Relaxed structures from a DFT study of WH adsorbed on W(110)

They can include metastable forms and reference structures, such as a clean host or a free molecule. Learned potentials proposed many of the starting structures, and made any amorphous part.

A slab (HW65), relaxed in rev-vdW-DF2 with the first 32 atoms held:
66
Lattice="10.9878 0 0 -3.6626 10.3594 0 0 0 22.5" pbc="T T F"
W 0 0 6
W 2.747 0 6
W 5.494 0 6
W 8.241 0 6
W -0.916 2.59 6
W 1.831 2.59 6
W 4.578 2.59 6
W 7.325 2.59 6
W -1.831 5.18 6
W 0.916 5.18 6
W 3.663 5.18 6
W 6.41 5.18 6
W -2.747 7.769 6
W 0 7.769 6
W 2.747 7.769 6
W 5.494 7.769 6
W 0.916 1.295 8.243
W 3.663 1.295 8.243
W 6.41 1.295 8.243
W 9.156 1.295 8.243
W 0 3.885 8.243
W 2.747 3.885 8.243
W 5.494 3.885 8.243
W 8.241 3.885 8.243
W -0.916 6.475 8.243
W 1.831 6.475 8.243
W 4.578 6.475 8.243
W 7.325 6.475 8.243
W -1.831 9.064 8.243
W 0.916 9.064 8.243
W 3.663 9.064 8.243
W 6.41 9.064 8.243
W 5.501 0.003 10.492
W 8.255 0.028 10.457
W -0.916 2.59 10.497
W 1.838 2.581 10.494
W 4.581 2.589 10.491
W 7.318 2.6 10.491
W 0.894 5.157 10.457
W 3.651 5.173 10.488
W 6.392 5.192 10.5
W 9.145 5.183 10.491
W -2.745 7.767 10.491
W -0.001 7.761 10.492
W 2.756 7.763 10.477
W 5.496 7.783 10.488
W -3.651 10.356 10.495
W -0.903 10.35 10.495
W 9.151 1.292 12.632
W 0.001 3.89 12.632
W 0.918 1.293 12.66
W 3.666 1.268 12.666
W 6.389 1.307 12.669
W 2.756 3.861 12.652
W 5.493 3.882 12.666
W 8.238 3.887 12.653
W -0.934 6.49 12.669
W 1.812 6.455 12.672
W 7.328 6.476 12.666
W -1.805 9.069 12.666
W 0.931 9.054 12.732
W 3.675 9.089 12.672
W 6.435 9.064 12.652
W 4.584 6.47 12.802
W 2.888 7.668 14.528
H 4.432 6.575 14.656

A slab (HW65), relaxed in rev-vdW-DF2 with the first 32 atoms held:
66
Lattice="10.9878 0 0 -3.6626 10.3594 0 0 0 22.5" pbc="T T F"
W 0 0 6
W 2.747 0 6
W 5.494 0 6
W 8.241 0 6
W -0.916 2.59 6
W 1.831 2.59 6
W 4.578 2.59 6
W 7.325 2.59 6
W -1.831 5.18 6
W 0.916 5.18 6
W 3.663 5.18 6
W 6.41 5.18 6
W -2.747 7.769 6
W 0 7.769 6
W 2.747 7.769 6
W 5.494 7.769 6
W 0.916 1.295 8.243
W 3.663 1.295 8.243
W 6.41 1.295 8.243
W 9.156 1.295 8.243
W 0 3.885 8.243
W 2.747 3.885 8.243
W 5.494 3.885 8.243
W 8.241 3.885 8.243
W -0.916 6.475 8.243
W 1.831 6.475 8.243
W 4.578 6.475 8.243
W 7.325 6.475 8.243
W -1.831 9.064 8.243
W 0.916 9.064 8.243
W 3.663 9.064 8.243
W 6.41 9.064 8.243
W 5.499 0.004 10.494
W 8.258 0.03 10.454
W -0.914 2.591 10.498
W 1.839 2.581 10.494
W 4.579 2.589 10.49
W 7.319 2.598 10.492
W 0.899 5.157 10.466
W 3.649 5.173 10.49
W 6.397 5.19 10.496
W 9.146 5.184 10.494
W -2.748 7.77 10.489
W 0.003 7.761 10.498
W 2.748 7.76 10.477
W 5.499 7.781 10.489
W -0.902 10.35 10.494
W -3.651 10.356 10.493
W 9.153 1.294 12.636
W 0 3.881 12.637
W 0.92 1.29 12.656
W 3.67 1.269 12.663
W 6.395 1.319 12.668
W 2.76 3.871 12.661
W 5.493 3.885 12.668
W 8.236 3.885 12.659
W 1.829 6.445 12.706
W -0.953 6.472 12.654
W 7.306 6.472 12.67
W -1.813 9.062 12.661
W 0.936 9.065 12.745
W 3.681 9.102 12.656
W 6.428 9.055 12.662
W 4.567 6.475 12.76
H 1.098 7.542 14.156
W 3.002 7.667 14.534

A slab (HW65), relaxed in rev-vdW-DF2 with the first 32 atoms held:
66
Lattice="10.9878 0 0 -3.6626 10.3594 0 0 0 22.5" pbc="T T F"
W 0 0 6
W 2.747 0 6
W 5.494 0 6
W 8.241 0 6
W -0.916 2.59 6
W 1.831 2.59 6
W 4.578 2.59 6
W 7.325 2.59 6
W -1.831 5.18 6
W 0.916 5.18 6
W 3.663 5.18 6
W 6.41 5.18 6
W -2.747 7.769 6
W 0 7.769 6
W 2.747 7.769 6
W 5.494 7.769 6
W 0.916 1.295 8.243
W 3.663 1.295 8.243
W 6.41 1.295 8.243
W 9.156 1.295 8.243
W 0 3.885 8.243
W 2.747 3.885 8.243
W 5.494 3.885 8.243
W 8.241 3.885 8.243
W -0.916 6.475 8.243
W 1.831 6.475 8.243
W 4.578 6.475 8.243
W 7.325 6.475 8.243
W -1.831 9.064 8.243
W 0.916 9.064 8.243
W 3.663 9.064 8.243
W 6.41 9.064 8.243
W 0.017 0.029 10.454
W 8.246 0.004 10.494
W 1.833 2.592 10.498
W 4.585 2.581 10.494
W 7.326 2.589 10.49
W 10.066 2.598 10.492
W 0.905 5.184 10.494
W 3.646 5.157 10.466
W 6.396 5.173 10.49
W 9.144 5.19 10.496
W -2.742 7.781 10.489
W -0.001 7.77 10.489
W 2.75 7.762 10.498
W 5.495 7.76 10.476
W 1.845 10.349 10.494
W -0.904 10.357 10.493
W 0.912 1.294 12.636
W 2.746 3.881 12.637
W 3.666 1.29 12.656
W 6.417 1.268 12.663
W 9.142 1.319 12.668
W -0.006 3.885 12.659
W 5.507 3.871 12.66
W 8.24 3.885 12.668
W 4.576 6.446 12.706
W -0.935 6.471 12.67
W 1.794 6.472 12.653
W -1.813 9.056 12.661
W 0.933 9.062 12.661
W 3.682 9.065 12.746
W 6.428 9.102 12.656
W 7.313 6.475 12.76
H 3.841 7.547 14.155
W 5.749 7.666 14.534
